Relaxed structures from a DFT study of interstitial C at the 90° Shockley partial in Si (Fd-3m)

They can include metastable forms and reference structures, such as a clean host or a free molecule. Learned potentials proposed many of the starting structures, and made any amorphous part.

The defect in the dipole's cell (CSi576, charge +1, net moment 1 μB), relaxed in r2SCAN:
577
Lattice="18.8602 -18.9094 0.0129 21.0645 18.9094 -0.0214 0 0 15.3992" pbc="T T T"
Si 19.637 -16.15 0.03
Si 21.826 -15.352 0.026
Si 15.07 -12.988 0.026
Si 21.732 -12.998 0.017
Si 17.294 -12.198 0.024
Si 23.916 -12.176 0.012
Si 10.551 -9.854 0.025
Si 17.262 -9.832 0.016
Si 23.884 -9.839 0.004
Si 19.489 -9.05 0.011
Si 12.788 -9.044 0.004
Si 19.521 -6.689 0.009
Si 28.302 -6.024 0
Si 8.258 -5.88 0.016
Si 15.072 -5.891 0.006
Si 21.75 -5.902 0.001
Si 34.789 -3.615 0.013
Si 8.184 -3.507 0.004
Si 15.171 -3.526 0.003
Si 21.859 -3.543 -0.001
Si 3.676 -2.757 0.029
Si 17.446 -2.753 0
Si 17.749 -0.404 0.008
Si 36.663 -0.411 0.016
Si 1.081 0.398 0.047
Si 34.427 0.379 0.008
Si 20.267 2.749 0.001
Si 34.003 2.726 0.038
Si 7.34 2.789 0.004
Si 13.747 2.894 0.014
Si 22.517 3.544 0
Si 15.956 3.606 0.003
Si 36.221 3.556 0.021
Si 29.373 5.834 0.029
Si 16.017 5.942 0.005
Si 22.621 5.903 0.001
Si 18.226 6.712 0
Si 24.866 6.677 0.006
Si 31.617 6.655 0.015
Si 24.894 9.045 0.006
Si 18.247 9.059 0.006
Si 13.843 9.83 0.02
Si 27.128 9.832 0.018
Si 20.454 9.85 0.001
Si 20.419 12.206 0.003
Si 27.102 12.207 0.007
Si 16.007 12.952 0.002
Si 22.628 12.995 0.002
Si 22.532 15.354 0.004
Si 18.091 16.139 0.007
Si 30.482 -3.023 0.078
Si 3.346 -0.398 0.092
Si 7.63 0.427 0.077
Si 29.342 3.431 0.055
Si 13.815 12.167 0.05
Si 30.717 -0.73 0.162
Si 13.352 0.612 0.261
Si 11.138 0.616 1.255
C 31.562 -0.274 1.676
Si 11.72 -3.42 1.808
Si 27.856 -0.486 1.808
Si 23.348 0.388 1.842
Si 10.581 2.866 1.759
Si 18.424 -12.983 1.946
Si 25.024 -12.962 1.923
Si 20.632 -12.196 1.94
Si 13.899 -9.845 1.937
Si 20.598 -9.839 1.934
Si 27.186 -9.824 1.902
Si 16.139 -9.052 1.943
Si 29.406 -9.102 1.921
Si 22.807 -9.044 1.931
Si 29.398 -6.782 1.926
Si 16.171 -6.677 1.942
Si 22.837 -6.692 1.926
Si 9.435 -6.629 1.936
Si 18.418 -5.902 1.934
Si 25.055 -5.914 1.915
Si 11.688 -5.818 1.873
Si 25.154 -3.558 1.91
Si 18.524 -3.539 1.934
Si 27.39 -2.817 1.932
Si 14.059 -2.698 1.907
Si 20.776 -2.749 1.919
Si 33.36 -0.51 1.916
Si 21.067 -0.4 1.902
Si 37.706 0.411 1.938
Si 23.634 2.738 1.908
Si 4.075 2.76 1.941
Si 16.971 2.757 1.931
Si 19.197 3.548 1.926
Si 25.93 3.485 1.906
Si 6.227 3.605 1.908
Si 12.715 3.728 1.918
Si 32.738 5.833 1.942
Si 19.299 5.904 1.925
Si 25.996 5.865 1.918
Si 12.736 6.035 1.926
Si 14.949 6.741 1.929
Si 21.523 6.699 1.924
Si 8.343 6.763 1.86
Si 28.269 9.035 1.941
Si 14.951 9.07 1.939
Si 21.555 9.058 1.927
Si 23.78 9.847 1.927
Si 17.15 9.85 1.929
Si 17.112 12.195 1.932
Si 23.754 12.212 1.929
Si 19.305 12.991 1.929
Si 25.977 13.011 1.932
Si 19.204 15.342 1.929
Si 21.391 16.145 1.927
Si 21.077 18.504 1.939
Si 16.322 -16.137 1.959
Si 18.525 -15.34 1.956
Si 13.911 -12.234 1.952
Si 9.432 -9.033 1.951
Si 31.579 -5.969 2.001
Si 4.831 -3.533 1.957
Si 33.723 -2.852 1.951
Si 7.055 -2.705 1.962
Si 14.534 -0.371 2.006
Si 4.477 0.414 2.011
Si 16.752 0.403 1.954
Si 32.761 3.428 1.965
Si 28.254 6.635 1.963
Si 31.541 -3.624 2.071
Si 6.79 -0.339 2.113
Si 30.428 2.706 2.051
Si 30.079 0.385 2.541
Si 11.235 -0.34 3.464
Si 26.64 0.342 3.696
Si 9.47 3.679 3.695
Si 26.089 -9.076 3.834
Si 26.091 -6.748 3.842
Si 12.794 -6.622 3.829
Si 28.307 -6.052 3.849
Si 21.751 -5.901 3.848
Si 21.859 -3.545 3.837
Si 24.091 -2.756 3.828
Si 10.659 -2.646 3.756
Si 24.378 -0.407 3.771
Si 34.379 0.388 3.828
Si 13.688 2.782 3.824
Si 20.279 2.75 3.845
Si 22.531 3.541 3.832
Si 22.632 5.905 3.841
Si 9.451 6.004 3.762
Si 18.209 6.69 3.848
Si 24.878 6.683 3.838
Si 11.644 6.768 3.848
Si 18.236 9.041 3.849
Si 24.911 9.061 3.845
Si 19.646 -16.144 3.881
Si 21.833 -15.342 3.877
Si 15.077 -12.99 3.873
Si 21.734 -12.992 3.866
Si 17.299 -12.2 3.871
Si 23.927 -12.197 3.857
Si 10.55 -9.855 3.873
Si 23.889 -9.854 3.853
Si 17.268 -9.837 3.863
Si 19.493 -9.054 3.859
Si 12.78 -9.02 3.854
Si 19.525 -6.694 3.853
Si 15.057 -5.864 3.864
Si 8.321 -5.798 3.87
Si 28.331 -3.747 3.86
Si 34.806 -3.602 3.888
Si 15.13 -3.488 3.867
Si 8.308 -3.384 3.86
Si 3.651 -2.764 3.872
Si 17.425 -2.739 3.859
Si 3.33 -0.404 3.881
Si 17.731 -0.391 3.912
Si 36.64 -0.405 3.851
Si 1.097 0.406 3.864
Si 13.434 0.426 3.899
Si 20.005 0.398 3.855
Si 27.016 2.688 3.858
Si 34.012 2.74 3.872
Si 7.295 2.891 3.859
Si 15.905 3.555 3.851
Si 36.23 3.557 3.859
Si 29.364 5.845 3.921
Si 15.994 5.907 3.852
Si 31.616 6.654 3.87
Si 11.638 9.087 3.852
Si 13.85 9.828 3.865
Si 20.444 9.839 3.852
Si 27.149 9.865 3.857
Si 13.831 12.156 3.889
Si 20.411 12.196 3.853
Si 27.145 12.257 3.851
Si 16.014 12.963 3.864
Si 22.617 12.987 3.852
Si 22.515 15.343 3.851
Si 18.105 16.146 3.856
Si 30.449 -2.854 4.029
Si 29.334 3.448 3.995
Si 7.701 0.601 4.129
Si 29.887 -0.633 4.689
Si 9.906 0.605 5.126
Si 27.667 -0.626 5.547
Si 10.447 2.849 5.628
Si 11.71 -3.429 5.741
Si 23.341 0.401 5.72
Si 8.357 6.743 5.711
Si 16.31 -16.145 5.811
Si 18.516 -15.349 5.808
Si 18.418 -12.991 5.799
Si 25.022 -12.947 5.796
Si 13.947 -12.193 5.796
Si 20.626 -12.205 5.793
Si 20.587 -9.85 5.787
Si 13.918 -9.819 5.778
Si 27.194 -9.834 5.754
Si 22.795 -9.062 5.777
Si 29.4 -9.074 5.787
Si 9.429 -9.037 5.798
Si 16.154 -9.04 5.786
Si 29.399 -6.752 5.794
Si 16.183 -6.674 5.778
Si 22.813 -6.717 5.775
Si 9.433 -6.637 5.792
Si 25.023 -5.95 5.766
Si 31.6 -6.002 5.832
Si 18.428 -5.9 5.777
Si 11.681 -5.825 5.767
Si 25.079 -3.616 5.765
Si 4.814 -3.549 5.788
Si 18.537 -3.542 5.77
Si 27.286 -2.912 5.758
Si 33.707 -2.79 5.8
Si 7.024 -2.707 5.777
Si 14.02 -2.692 5.816
Si 20.789 -2.748 5.763
Si 21.091 -0.4 5.759
Si 33.444 -0.425 5.785
Si 4.312 0.408 5.835
Si 16.597 0.409 5.836
Si 37.737 0.409 5.765
Si 4.078 2.772 5.79
Si 16.959 2.751 5.777
Si 23.61 2.752 5.764
Si 19.194 3.541 5.767
Si 25.883 3.519 5.76
Si 32.87 3.532 5.816
Si 6.236 3.627 5.803
Si 12.661 3.58 5.751
Si 12.705 5.924 5.757
Si 19.297 5.9 5.771
Si 25.978 5.89 5.769
Si 32.79 5.902 5.793
Si 14.916 6.697 5.775
Si 21.525 6.689 5.768
Si 28.227 6.679 5.811
Si 14.935 9.039 5.785
Si 21.555 9.05 5.773
Si 28.257 9.062 5.79
Si 17.142 9.819 5.774
Si 23.78 9.834 5.772
Si 17.118 12.162 5.775
Si 23.748 12.2 5.773
Si 19.304 12.986 5.778
Si 25.968 12.997 5.775
Si 19.214 15.342 5.78
Si 21.402 16.146 5.78
Si 21.125 18.512 5.779
Si 31.582 -3.679 5.884
Si 6.522 -0.373 5.891
Si 14.273 -0.333 5.943
Si 30.649 2.697 5.902
Si 31.271 0.397 6.227
Si 9.812 -0.373 7.313
Si 26.722 0.344 7.521
Si 10.407 -2.679 7.6
Si 24.424 -0.41 7.621
Si 9.465 3.671 7.587
Si 9.442 5.993 7.638
Si 19.644 -16.147 7.734
Si 21.831 -15.347 7.728
Si 15.074 -12.989 7.727
Si 21.739 -12.99 7.718
Si 17.295 -12.197 7.725
Si 23.924 -12.164 7.712
Si 10.549 -9.853 7.725
Si 17.262 -9.832 7.716
Si 23.897 -9.823 7.705
Si 19.488 -9.051 7.711
Si 12.786 -9.044 7.704
Si 26.105 -9.044 7.679
Si 12.815 -6.659 7.678
Si 19.516 -6.69 7.708
Si 26.124 -6.705 7.689
Si 8.257 -5.878 7.716
Si 15.072 -5.891 7.705
Si 21.743 -5.903 7.7
Si 28.337 -5.942 7.71
Si 28.383 -3.596 7.714
Si 34.811 -3.635 7.696
Si 8.183 -3.506 7.704
Si 15.171 -3.525 7.701
Si 21.846 -3.544 7.697
Si 3.675 -2.758 7.731
Si 17.446 -2.752 7.696
Si 24.077 -2.755 7.684
Si 17.754 -0.404 7.699
Si 36.728 -0.41 7.702
Si 19.998 0.399 7.671
Si 34.519 0.374 7.68
Si 20.266 2.749 7.695
Si 27.02 2.699 7.657
Si 34.022 2.713 7.741
Si 7.339 2.788 7.704
Si 13.749 2.892 7.711
Si 22.515 3.542 7.691
Si 29.326 3.45 7.741
Si 15.958 3.605 7.699
Si 36.231 3.556 7.725
Si 29.36 5.845 7.72
Si 16.018 5.941 7.7
Si 22.62 5.902 7.697
Si 11.647 6.732 7.677
Si 18.228 6.711 7.699
Si 24.864 6.675 7.698
Si 31.609 6.656 7.712
Si 24.892 9.044 7.702
Si 11.645 9.052 7.681
Si 18.247 9.058 7.703
Si 13.849 9.817 7.714
Si 20.456 9.848 7.7
Si 27.124 9.837 7.716
Si 13.829 12.148 7.741
Si 20.42 12.203 7.703
Si 27.099 12.211 7.706
Si 16.02 12.939 7.694
Si 22.629 12.993 7.703
Si 22.532 15.352 7.706
Si 18.106 16.134 7.704
Si 30.595 -2.855 7.836
Si 3.351 -0.398 7.802
Si 1.09 0.4 7.764
Si 7.627 0.427 7.779
Si 13.356 0.61 7.959
Si 31.153 -0.619 8.369
Si 11.141 0.614 8.953
Si 33.329 -0.611 9.428
Si 11.722 -3.419 9.508
Si 27.571 -0.433 9.537
Si 23.305 0.394 9.55
Si 10.582 2.863 9.458
Si 18.422 -12.987 9.647
Si 25.023 -12.964 9.623
Si 13.897 -12.249 9.648
Si 20.63 -12.199 9.641
Si 13.892 -9.856 9.636
Si 20.595 -9.843 9.633
Si 27.184 -9.829 9.599
Si 16.132 -9.059 9.642
Si 29.403 -9.111 9.615
Si 9.43 -9.031 9.649
Si 22.803 -9.046 9.63
Si 29.397 -6.794 9.616
Si 16.165 -6.683 9.641
Si 22.827 -6.696 9.623
Si 9.435 -6.628 9.636
Si 18.411 -5.906 9.633
Si 25.042 -5.917 9.612
Si 11.688 -5.817 9.573
Si 25.127 -3.565 9.609
Si 18.514 -3.541 9.633
Si 33.747 -2.903 9.639
Si 20.763 -2.751 9.618
Si 27.341 -2.793 9.629
Si 14.061 -2.697 9.606
Si 21.041 -0.399 9.603
Si 23.618 2.742 9.609
Si 4.075 2.759 9.643
Si 16.973 2.758 9.63
Si 32.73 3.391 9.646
Si 19.2 3.547 9.626
Si 25.909 3.496 9.605
Si 6.227 3.604 9.609
Si 12.717 3.724 9.617
Si 32.72 5.809 9.632
Si 19.3 5.903 9.626
Si 25.987 5.873 9.617
Si 12.739 6.03 9.623
Si 14.953 6.733 9.627
Si 21.525 6.695 9.624
Si 8.341 6.759 9.558
Si 28.264 9.042 9.639
Si 14.956 9.059 9.635
Si 21.555 9.056 9.628
Si 17.153 9.846 9.629
Si 23.78 9.843 9.628
Si 17.115 12.189 9.633
Si 23.753 12.209 9.63
Si 19.306 12.987 9.63
Si 25.976 13.009 9.634
Si 19.205 15.338 9.631
Si 21.391 16.142 9.631
Si 16.325 -16.144 9.662
Si 18.526 -15.343 9.658
Si 31.59 -6.034 9.7
Si 31.58 -3.714 9.75
Si 4.83 -3.534 9.659
Si 7.054 -2.705 9.663
Si 14.541 -0.371 9.705
Si 4.476 0.413 9.72
Si 16.763 0.403 9.652
Si 37.696 0.404 9.657
Si 30.375 2.661 9.719
Si 28.244 6.646 9.655
Si 21.072 18.5 9.655
Si 6.79 -0.34 9.817
Si 29.755 0.359 9.922
Si 11.24 -0.341 11.163
Si 26.5 0.369 11.444
Si 9.47 3.676 11.393
Si 26.083 -9.083 11.53
Si 26.081 -6.757 11.534
Si 12.793 -6.625 11.528
Si 28.296 -6.063 11.531
Si 21.739 -5.908 11.546
Si 28.315 -3.758 11.525
Si 21.838 -3.553 11.538
Si 24.06 -2.762 11.525
Si 10.66 -2.646 11.456
Si 24.287 -0.408 11.504
Si 36.548 -0.422 11.533
Si 34.224 0.333 11.451
Si 33.98 2.707 11.549
Si 13.69 2.782 11.524
Si 22.529 3.54 11.541
Si 22.631 5.904 11.546
Si 9.45 5.999 11.459
Si 24.878 6.682 11.545
Si 11.644 6.759 11.544
Si 11.638 9.076 11.545
Si 24.911 9.059 11.549
Si 19.643 -16.147 11.584
Si 21.83 -15.345 11.579
Si 15.061 -13.009 11.568
Si 21.731 -12.995 11.566
Si 17.286 -12.213 11.568
Si 23.923 -12.201 11.557
Si 10.547 -9.86 11.569
Si 23.884 -9.859 11.55
Si 17.259 -9.848 11.562
Si 19.484 -9.062 11.557
Si 12.777 -9.024 11.552
Si 19.516 -6.702 11.552
Si 15.055 -5.866 11.565
Si 8.321 -5.799 11.57
Si 34.805 -3.616 11.594
Si 15.13 -3.489 11.568
Si 8.31 -3.385 11.56
Si 3.65 -2.766 11.575
Si 17.424 -2.74 11.562
Si 3.323 -0.408 11.589
Si 17.732 -0.391 11.619
Si 1.086 0.402 11.577
Si 13.439 0.425 11.598
Si 20.006 0.398 11.569
Si 20.278 2.749 11.55
Si 26.977 2.699 11.563
Si 7.296 2.888 11.559
Si 36.207 3.533 11.552
Si 15.907 3.554 11.552
Si 29.351 5.844 11.607
Si 15.995 5.906 11.555
Si 31.607 6.645 11.562
Si 18.21 6.69 11.551
Si 18.236 9.041 11.553
Si 13.856 9.8 11.567
Si 20.444 9.838 11.554
Si 27.149 9.863 11.56
Si 13.84 12.119 11.589
Si 20.409 12.194 11.556
Si 27.145 12.255 11.553
Si 16.013 12.951 11.569
Si 22.617 12.984 11.554
Si 22.513 15.341 11.554
Si 18.098 16.143 11.557
Si 30.45 -2.898 11.656
Si 29.302 3.452 11.652
Si 7.706 0.599 11.829
Si 29.855 -0.648 12.051
Si 9.911 0.605 12.826
Si 27.697 -0.633 13.168
Si 10.448 2.849 13.328
Si 27.187 -9.844 13.449
Si 25.068 -3.62 13.45
Si 11.711 -3.43 13.441
Si 27.275 -2.916 13.419
Si 8.355 6.735 13.408
Si 16.292 -16.152 13.506
Si 18.503 -15.357 13.505
Si 18.409 -12.998 13.497
Si 25.02 -12.952 13.495
Si 13.942 -12.199 13.493
Si 20.619 -12.211 13.491
Si 20.582 -9.856 13.485
Si 13.915 -9.823 13.476
Si 22.79 -9.068 13.474
Si 29.396 -9.093 13.479
Si 9.43 -9.041 13.496
Si 16.151 -9.044 13.485
Si 29.384 -6.776 13.475
Si 16.182 -6.677 13.479
Si 22.807 -6.721 13.471
Si 9.434 -6.64 13.491
Si 25.017 -5.957 13.458
Si 31.589 -6.038 13.517
Si 18.427 -5.903 13.478
Si 11.681 -5.827 13.467
Si 31.556 -3.718 13.524
Si 4.816 -3.551 13.489
Si 18.535 -3.544 13.475
Si 20.787 -2.75 13.471
Si 33.678 -2.813 13.502
Si 7.025 -2.708 13.477
Si 14.02 -2.692 13.517
Si 33.364 -0.455 13.504
Si 21.084 -0.402 13.487
Si 4.317 0.406 13.533
Si 16.596 0.409 13.541
Si 23.331 0.4 13.469
Si 37.66 0.395 13.456
Si 4.077 2.77 13.49
Si 16.959 2.751 13.48
Si 23.609 2.751 13.475
Si 19.194 3.541 13.472
Si 25.882 3.522 13.478
Si 32.86 3.526 13.499
Si 6.235 3.624 13.502
Si 12.662 3.581 13.451
Si 12.705 5.925 13.458
Si 19.297 5.9 13.474
Si 25.978 5.891 13.48
Si 32.783 5.898 13.486
Si 14.916 6.695 13.48
Si 21.525 6.689 13.472
Si 28.232 6.667 13.514
Si 14.935 9.036 13.496
Si 21.555 9.05 13.475
Si 28.259 9.054 13.492
Si 17.14 9.821 13.48
Si 23.78 9.834 13.475
Si 17.112 12.165 13.485
Si 23.749 12.199 13.475
Si 19.299 12.988 13.48
Si 25.97 12.995 13.476
Si 19.206 15.345 13.483
Si 21.395 16.146 13.481
Si 21.078 18.507 13.476
Si 6.526 -0.374 13.59
Si 14.272 -0.332 13.645
Si 31.14 0.427 13.609
Si 30.615 2.745 13.554
Si 9.814 -0.373 15.012
Si 26.857 0.311 15.223
Si 10.408 -2.68 15.299
Si 24.503 -0.418 15.331
Si 9.466 3.673 15.287
Si 9.442 5.995 15.338
Si 26.089 -9.073 15.376
Si 12.816 -6.659 15.378
Si 26.09 -6.743 15.384
Si 28.282 -3.705 15.377
Si 24.098 -2.755 15.384
Si 19.991 0.399 15.387
Si 27.044 2.681 15.36
Si 11.647 6.735 15.377
Si 11.641 9.057 15.383
